Relaxed crystal structures

YCu6O8I (Fm-3m), relaxed in r2SCAN:
{"group": "Fm-3m", "cell": {"a": 9.24}, "sites": [["Y", "4a", 0, 0, 0], ["Cu", "24d", 0, 0.25, 0.25], ["I", "4b", 0.5, 0.5, 0.5], ["O", "32f", 0.1443, 0.1443, 0.1443]]}

EuCu2O4 (I41/a), relaxed in r2SCAN:
{"group": "I4_1/a", "origin": 2, "cell": {"a": 5.735, "c": 9.628}, "sites": [["Eu", "4a", 0, 0.25, 0.125], ["Cu", "8d", 0, 0, 0.5], ["O", "16f", 0.1449, 0.0317, 0.3258]]}

Ba2GdCu3O7 (Pmmm), relaxed in r2SCAN:
{"group": "Pmmm", "cell": {"a": 3.838, "b": 3.88, "c": 11.662}, "sites": [["Ba", "2q", 0, 0, 0.3187], ["Gd", "1a", 0, 0, 0], ["Cu", "1h", 0.5, 0.5, 0.5], ["Cu", "2t", 0.5, 0.5, 0.1479], ["O", "1d", 0.5, 0, 0.5], ["O", "2r", 0, 0.5, 0.1254], ["O", "2s", 0.5, 0, 0.1253], ["O", "2t", 0.5, 0.5, 0.3416]]}
